Relaxed point defects in PtSi2 (Pnnm)

Each is one defect in a periodic cell, named by the atoms that it adds and removes. Nearby atoms may have rearranged, and its site needn't be the most stable one. Unless it was free, the lattice is the bulk crystal's, which may come from another functional.

Mg in place of one Pt atom (MgPt15Si32), relaxed in r2SCAN:
48
Lattice="-5.6209 -6.0501 5.6412 5.6209 -6.0501 5.6412 5.6209 6.0501 5.6412" pbc="T T T"
Si -0.891 -2.245 2.66
Pt 2.701 -3.055 4.21
Pt -2.708 -2.993 4.169
Si 1.79 -0.768 4.166
Si 3.696 0.629 4.218
Si 0.868 -3.81 5.643
Si -0.893 -2.282 5.643
Si 4.485 -2.341 5.643
Pt -0.009 -0.03 5.643
Si 4.612 2.943 5.644
Si 3.628 -5.37 6.929
Si 1.836 -6.878 7.044
Si -3.663 -6.84 6.951
Si -1.886 -5.291 7.046
Pt 2.701 -3.055 7.076
Pt -2.709 -2.993 7.118
Si 1.79 -0.768 7.12
Si 3.696 0.629 7.068
Pt 5.617 -6.045 8.195
Si 6.512 -3.802 8.351
Si 4.702 -2.287 8.422
Si 6.496 2.259 8.405
Si -0.918 -8.337 8.506
Pt -0.045 -6.057 8.466
Si 0.875 -3.791 8.523
Pt 5.576 -0.007 8.462
Si -0.891 -2.245 8.626
Si 1.985 -6.706 9.671
Si 3.849 -5.299 9.791
Pt 2.884 -3.06 9.86
Pt 8.331 -3.114 9.867
Si 7.457 -0.828 9.883
Si 3.734 0.759 9.882
Si 1.958 -0.79 9.976
Si 9.249 0.68 9.999
Mg 0.381 -11.149 11.284
Si 1.122 -8.517 11.284
Pt 0.118 -6.179 11.284
Si 1.121 -3.937 11.284
Si 6.479 -3.831 11.284
Si 4.723 -2.302 11.284
Pt 5.613 -0.033 11.284
Pt 2.885 -3.06 12.708
Pt 8.33 -3.115 12.702
Si 3.849 -5.299 12.777
Si 1.984 -6.706 12.898
Si 6.512 -3.802 14.218
Pt 5.617 -6.045 14.373

Mg in place of one Si atom (MgPt16Si31), relaxed in r2SCAN:
48
Lattice="-5.6209 -6.0501 5.6412 5.6209 -6.0501 5.6412 5.6209 6.0501 5.6412" pbc="T T T"
Si -0.89 -2.305 2.84
Pt 0.015 -0.029 2.765
Si 3.759 0.771 4.1
Pt 2.838 -3.097 4.202
Pt -2.755 -3.035 4.22
Si 1.908 -0.739 4.189
Pt 2.813 2.997 4.221
Si 0.948 -3.819 5.641
Si -0.879 -2.33 5.641
Si 3.807 -1.451 5.641
Pt 0.065 -0.048 5.641
Si 4.686 3.68 5.641
Pt 5.606 5.901 5.641
Si -3.683 -6.835 7.045
Si 3.749 -5.358 7.045
Si -1.879 -5.317 7.004
Si 1.915 -6.829 7.056
Pt 2.838 -3.097 7.08
Pt -2.755 -3.035 7.062
Si 1.908 -0.739 7.093
Pt 2.813 2.997 7.061
Si 3.759 0.771 7.183
Si 6.571 -3.814 8.386
Si -0.89 -2.305 8.443
Si -0.872 -8.381 8.45
Pt 0.033 -6.084 8.463
Si 0.942 -3.808 8.465
Si 4.748 -2.331 8.474
Pt 0.015 -0.029 8.517
Pt 5.654 -0.034 8.461
Si 6.563 2.243 8.458
Si 1.929 -6.815 9.862
Si 3.772 -5.348 9.897
Pt 2.851 -3.063 9.877
Si 1.938 -0.785 9.879
Si 7.536 -0.779 9.867
Si 3.742 0.733 9.92
Si 9.37 0.693 9.878
Mg 0.479 -9.095 11.282
Pt 0.029 -6.022 11.282
Si 0.968 -3.77 11.282
Si 6.563 -3.811 11.282
Si 4.741 -2.322 11.282
Pt 5.647 -0.042 11.282
Si 1.929 -6.815 12.703
Si 3.772 -5.348 12.668
Pt 2.851 -3.063 12.688
Si 6.571 -3.814 14.179
